Relaxed crystal structures

HfTi3N (Pm), relaxed in r2SCAN:
{"group": "Pm", "cell": {"a": 5.331, "b": 3.017, "c": 4.828, "beta": 89.6}, "sites": [["Hf", "1a", 0.34, 0, 0.26], ["Ti", "1a", 0.6851, 0, 0.7346], ["Ti", "1b", 0.8551, 0.5, 0.2421], ["Ti", "1b", 0.1562, 0.5, 0.7555], ["N", "1a", 0.0008, 0, -0.0066]]}

Ti3TaN (Pm), relaxed in r2SCAN:
{"group": "Pm", "cell": {"a": 5.119, "b": 2.98, "c": 4.832, "beta": 90.32}, "sites": [["Ta", "1a", 0.34, 0, 0.26], ["Ti", "1a", 0.7027, 0, 0.7126], ["Ti", "1b", 0.8459, 0.5, 0.2203], ["Ti", "1b", 0.1869, 0.5, 0.7445], ["N", "1a", 0.0181, 0, -0.0171]]}
